Relaxed structures: P63/mmc Ti3Al(10-10) on Pbcn FeAl3Si2(100)

2 cells of Ti3Al(10-10) on 1 of FeAl3Si2(100), with [1-210] along [010]; the film is strained by +4.8% and +1.5% in the plane and −2.6% along its normal. The learned potential PET-MAD placed the film on the substrate, for up to three pairs of terminations. DFT then relaxed up to 6 Å on each side of the interface, with the rest of the substrate held and the rest of the film rigid, and the same atoms of each slab alone.

The interface (36 Al, 8 Fe, 16 Si and 36 Ti atoms), relaxed in r2SCAN+rVV10:
96
Lattice="6.0138 0 0 0 9.3819 0 0 0 38.4" pbc="T T F"
Si 1.169 1.812 6.788
Si 4.839 6.5 6.786
Al 5.195 3.368 6.94
Al 0.816 8.049 6.93
Al 3.036 0.02 7.512
Al 2.97 4.712 7.503
Fe 3.129 2.362 7.872
Fe 2.879 7.052 7.872
Al 5.26 1.224 8.485
Al 0.748 5.914 8.485
Si 1.107 3.21 8.799
Si 4.901 7.902 8.796
Si 4.087 3.174 9.774
Si 1.924 7.865 9.78
Al 2.272 1.194 9.894
Al 3.739 5.886 9.887
Al 6.003 4.674 10.718
Al 0.003 9.365 10.718
Fe 0.109 2.319 10.772
Fe 5.903 7.011 10.77
Al 2.229 3.385 11.569
Al 3.783 8.074 11.568
Si 4.06 1.462 11.746
Si 1.951 6.154 11.742
Si 1.066 1.434 12.783
Si 4.944 6.125 12.783
Al 5.268 3.397 12.918
Al 0.743 8.087 12.918
Fe 3.136 2.315 13.784
Al 3.001 4.682 13.78
Fe 2.873 7.006 13.783
Al 3.007 9.373 13.781
Al 5.301 1.144 14.62
Al 0.707 5.834 14.621
Si 1.102 3.17 14.749
Si 4.907 7.862 14.748
Si 4.301 3.302 15.502
Si 1.707 7.992 15.502
Al 2.32 1.215 16.078
Al 3.687 5.907 16.075
Fe 0.177 2.384 16.678
Fe 5.83 7.076 16.677
Al 5.949 0.129 16.987
Al 0.051 4.82 16.989
Al 2.088 3.541 17.518
Al 3.917 8.226 17.52
Si 4.426 3.2 17.841
Si 1.577 7.895 17.841
Ti 1.624 1.066 18.951
Ti 4.374 5.755 18.952
Ti 4.452 1.066 19.109
Ti 1.549 5.759 19.109
Ti 0.144 3.457 19.582
Ti 5.856 8.147 19.581
Al 3.039 3.393 19.947
Al 2.961 8.084 19.948
Al 0.033 1.067 21.343
Al 5.967 5.759 21.343
Ti 2.986 1.036 21.485
Ti 3.014 5.727 21.485
Ti 1.429 3.411 22.161
Ti 4.613 3.386 22.154
Ti 1.386 8.075 22.154
Ti 4.571 8.103 22.161
Ti 1.435 1.055 23.865
Ti 4.567 1.062 23.865
Ti 1.435 5.746 23.865
Ti 4.567 5.753 23.865
Ti 2.999 3.405 24.567
Al 6.007 3.402 24.619
Ti 2.999 8.096 24.567
Al 6.007 8.093 24.619
Al 3.002 1.058 26.23
Al 3.002 5.749 26.23
Ti 6.009 1.058 26.282
Ti 6.009 5.749 26.282
Ti 1.556 3.409 26.986
Ti 4.441 3.398 26.984
Ti 1.556 8.1 26.986
Ti 4.441 8.089 26.984
Ti 1.553 1.061 28.717
Ti 4.451 1.058 28.719
Ti 4.451 5.749 28.719
Ti 1.553 5.752 28.717
Al 3.001 3.404 29.417
Ti 6.008 3.405 29.446
Al 3.001 8.095 29.417
Ti 6.008 8.096 29.446
Ti 3.002 1.055 31.067
Al 6.009 1.056 31.134
Ti 3.002 5.746 31.067
Al 6.009 5.747 31.134
Ti 1.548 3.402 31.713
Ti 4.454 3.402 31.712
Ti 1.548 8.093 31.713
Ti 4.454 8.093 31.712

The slab of Pbcn FeAl3Si2(100) alone (24 Al, 8 Fe and 16 Si atoms), relaxed in r2SCAN+rVV10:
48
Lattice="6.0138 0 0 0 9.3819 0 0 0 24" pbc="T T F"
Si 1.169 1.812 6.522
Si 4.839 6.5 6.52
Al 5.195 3.368 6.674
Al 0.816 8.049 6.664
Al 3.036 0.02 7.246
Al 2.97 4.712 7.237
Fe 3.129 2.362 7.606
Fe 2.879 7.052 7.606
Al 5.26 1.224 8.219
Al 0.748 5.914 8.219
Si 1.107 3.21 8.533
Si 4.901 7.902 8.53
Si 4.087 3.174 9.508
Si 1.924 7.865 9.514
Al 2.272 1.194 9.628
Al 3.739 5.886 9.621
Fe 0.109 2.319 10.506
Al 6.003 4.674 10.452
Fe 5.903 7.011 10.504
Al 0.003 9.365 10.452
Al 2.229 3.385 11.303
Al 3.783 8.074 11.302
Si 4.06 1.462 11.48
Si 1.951 6.154 11.476
Si 1.08 1.455 12.528
Si 4.935 6.146 12.527
Al 5.262 3.397 12.677
Al 0.757 8.079 12.685
Fe 3.144 2.303 13.482
Al 2.976 4.657 13.502
Fe 2.875 7.001 13.492
Al 2.997 9.347 13.587
Al 5.277 1.181 14.372
Al 0.738 5.857 14.408
Si 1.126 3.116 14.505
Si 4.928 7.832 14.494
Si 4.135 3.235 15.428
Si 1.881 7.886 15.545
Al 3.723 5.888 15.713
Al 2.276 1.185 15.917
Fe 0.139 2.356 16.402
Fe 5.856 7.004 16.413
Al 5.961 0 16.761
Al 5.853 4.689 16.836
Al 2.203 3.543 17.303
Si 4.171 1.994 17.52
Si 1.798 6.409 17.526
Al 3.866 7.777 17.53

The strained slab of P63/mmc Ti3Al(10-10) alone (12 Al and 36 Ti atoms), relaxed in r2SCAN+rVV10:
48
Lattice="6.0138 0 0 0 9.3819 0 0 0 25.6" pbc="T T F"
Ti 1.43 1.106 6.492
Ti 4.556 1.106 6.492
Ti 1.428 5.797 6.492
Ti 4.558 5.797 6.491
Al 2.993 3.451 7.061
Al 2.992 8.142 7.06
Ti 5.999 3.451 7.165
Ti 5.999 8.142 7.166
Ti 2.993 1.107 8.764
Al 6 1.106 8.783
Ti 2.993 5.798 8.763
Al 6 5.797 8.783
Ti 1.416 3.451 9.506
Ti 4.568 3.453 9.506
Ti 1.416 8.142 9.506
Ti 4.568 8.143 9.505
Ti 1.429 1.102 11.241
Ti 4.561 1.108 11.241
Ti 1.429 5.793 11.241
Ti 4.561 5.799 11.241
Ti 2.994 3.451 11.943
Ti 2.994 8.142 11.943
Al 6.001 3.449 11.995
Al 6.001 8.14 11.995
Al 2.996 1.105 13.606
Al 2.996 5.796 13.606
Ti 6.003 1.105 13.659
Ti 6.003 5.796 13.659
Ti 4.435 3.445 14.36
Ti 1.55 3.456 14.362
Ti 1.55 8.147 14.362
Ti 4.435 8.136 14.36
Ti 1.548 1.108 16.093
Ti 4.445 1.105 16.095
Ti 1.548 5.799 16.093
Ti 4.445 5.796 16.095
Al 2.995 3.45 16.793
Ti 6.003 3.452 16.822
Al 2.995 8.141 16.793
Ti 6.003 8.143 16.822
Ti 2.996 1.101 18.443
Ti 2.996 5.792 18.443
Al 6.003 1.103 18.51
Al 6.003 5.794 18.51
Ti 1.542 3.448 19.089
Ti 4.448 3.448 19.089
Ti 1.542 8.139 19.089
Ti 4.448 8.139 19.089

The interface (36 Al, 8 Fe, 16 Si and 36 Ti atoms), relaxed in r2SCAN+rVV10:
96
Lattice="6.0138 0 0 0 9.3819 0 0 0 38.4" pbc="T T F"
Si 1.169 1.812 6.64
Si 4.839 6.5 6.638
Al 5.195 3.368 6.792
Al 0.816 8.049 6.782
Al 3.036 0.02 7.364
Al 2.97 4.712 7.355
Fe 3.129 2.362 7.724
Fe 2.879 7.052 7.724
Al 5.26 1.224 8.337
Al 0.748 5.914 8.338
Si 4.901 7.902 8.648
Si 1.107 3.21 8.651
Si 4.087 3.174 9.626
Si 1.924 7.865 9.632
Al 2.272 1.194 9.746
Al 3.739 5.886 9.739
Fe 0.109 2.319 10.624
Al 6.003 4.674 10.57
Fe 5.903 7.011 10.622
Al 0.003 9.365 10.57
Al 2.229 3.385 11.421
Al 3.783 8.074 11.42
Si 4.06 1.462 11.598
Si 1.951 6.154 11.594
Si 4.94 6.119 12.619
Si 1.054 1.447 12.662
Al 5.269 3.401 12.787
Al 0.748 8.08 12.765
Al 2.971 4.675 13.623
Fe 2.876 7.017 13.608
Al 3.003 9.374 13.608
Fe 3.14 2.307 13.666
Al 5.292 1.137 14.509
Al 0.689 5.818 14.479
Si 4.926 7.877 14.559
Si 1.112 3.151 14.659
Si 4.35 3.325 15.35
Si 1.777 7.958 15.418
Al 3.785 5.933 15.807
Al 2.421 1.22 15.973
Fe 5.85 7.064 16.461
Fe 0.159 2.359 16.598
Al 0.072 0.016 16.829
Al 0.021 4.827 16.923
Al 3.879 8.254 17.307
Al 1.99 3.396 17.627
Si 1.793 6.998 17.592
Si 4.371 3.201 17.767
Ti 4.044 5.701 18.66
Al 1.401 1.017 18.932
Ti 4.435 0.976 18.982
Ti 5.842 7.96 19.295
Al 1.33 5.496 19.375
Ti 0.011 3.271 19.668
Ti 2.785 7.952 19.789
Ti 3.059 3.273 19.965
Ti 2.683 0.903 21.446
Ti 5.848 0.894 21.351
Ti 5.615 5.617 21.432
Ti 2.755 5.588 21.591
Al 1.212 7.911 22.148
Ti 4.294 3.21 22.236
Al 1.245 3.264 22.205
Ti 4.227 7.965 22.151
Al 4.244 0.898 23.835
Al 4.244 5.589 23.835
Ti 1.238 0.898 23.887
Ti 1.238 5.589 23.887
Ti 2.798 3.249 24.591
Ti 5.683 3.238 24.589
Ti 2.798 7.94 24.591
Ti 5.683 7.929 24.589
Ti 2.803 0.902 26.314
Ti 5.684 0.895 26.314
Ti 2.803 5.593 26.314
Ti 5.684 5.586 26.314
Ti 1.235 3.245 27.016
Ti 1.235 7.936 27.016
Al 4.243 3.242 27.068
Al 4.243 7.933 27.068
Al 1.236 0.9 28.656
Al 1.236 5.591 28.656
Ti 4.247 0.896 28.777
Ti 4.247 5.587 28.777
Ti 2.678 3.244 29.426
Ti 5.8 3.242 29.429
Ti 2.678 7.935 29.426
Ti 5.8 7.933 29.429
Ti 2.667 0.901 31.098
Ti 5.843 0.897 31.104
Ti 2.667 5.592 31.098
Ti 5.843 5.588 31.104
Ti 4.243 3.243 31.667
Ti 4.243 7.934 31.667
Al 1.241 3.243 31.874
Al 1.241 7.934 31.874

The strained slab of P63/mmc Ti3Al(10-10) alone (12 Al and 36 Ti atoms), relaxed in r2SCAN+rVV10:
48
Lattice="6.0138 0 0 0 9.3819 0 0 0 25.92" pbc="T T F"
Al 1.198 0.918 6.506
Al 1.198 5.609 6.506
Ti 4.204 0.917 6.587
Ti 4.205 5.608 6.587
Ti 2.654 3.263 7.29
Ti 5.756 3.263 7.29
Ti 2.654 7.954 7.29
Ti 5.757 7.954 7.29
Ti 2.64 0.917 8.959
Ti 5.771 0.918 8.959
Ti 2.64 5.608 8.959
Ti 5.77 5.609 8.959
Al 1.198 3.263 9.712
Ti 4.205 3.263 9.674
Al 1.198 7.954 9.712
Ti 4.205 7.954 9.674
Al 4.207 0.918 11.344
Al 4.207 5.609 11.344
Ti 1.2 0.918 11.396
Ti 1.2 5.609 11.396
Ti 2.76 3.269 12.099
Ti 5.645 3.257 12.097
Ti 5.645 7.948 12.097
Ti 2.76 7.96 12.099
Ti 2.765 0.921 13.822
Ti 5.646 0.915 13.822
Ti 2.765 5.612 13.822
Ti 5.646 5.606 13.822
Ti 1.197 3.264 14.524
Ti 1.197 7.955 14.524
Al 4.205 3.262 14.576
Al 4.205 7.953 14.576
Al 1.199 0.919 16.164
Al 1.199 5.61 16.164
Ti 4.209 0.916 16.285
Ti 4.209 5.607 16.285
Ti 2.641 3.263 16.934
Ti 5.762 3.261 16.937
Ti 2.641 7.954 16.934
Ti 5.762 7.952 16.937
Ti 2.629 0.92 18.606
Ti 5.805 0.917 18.612
Ti 2.629 5.611 18.606
Ti 5.805 5.608 18.612
Ti 4.205 3.262 19.175
Ti 4.205 7.953 19.175
Al 1.203 3.263 19.382
Al 1.203 7.954 19.382
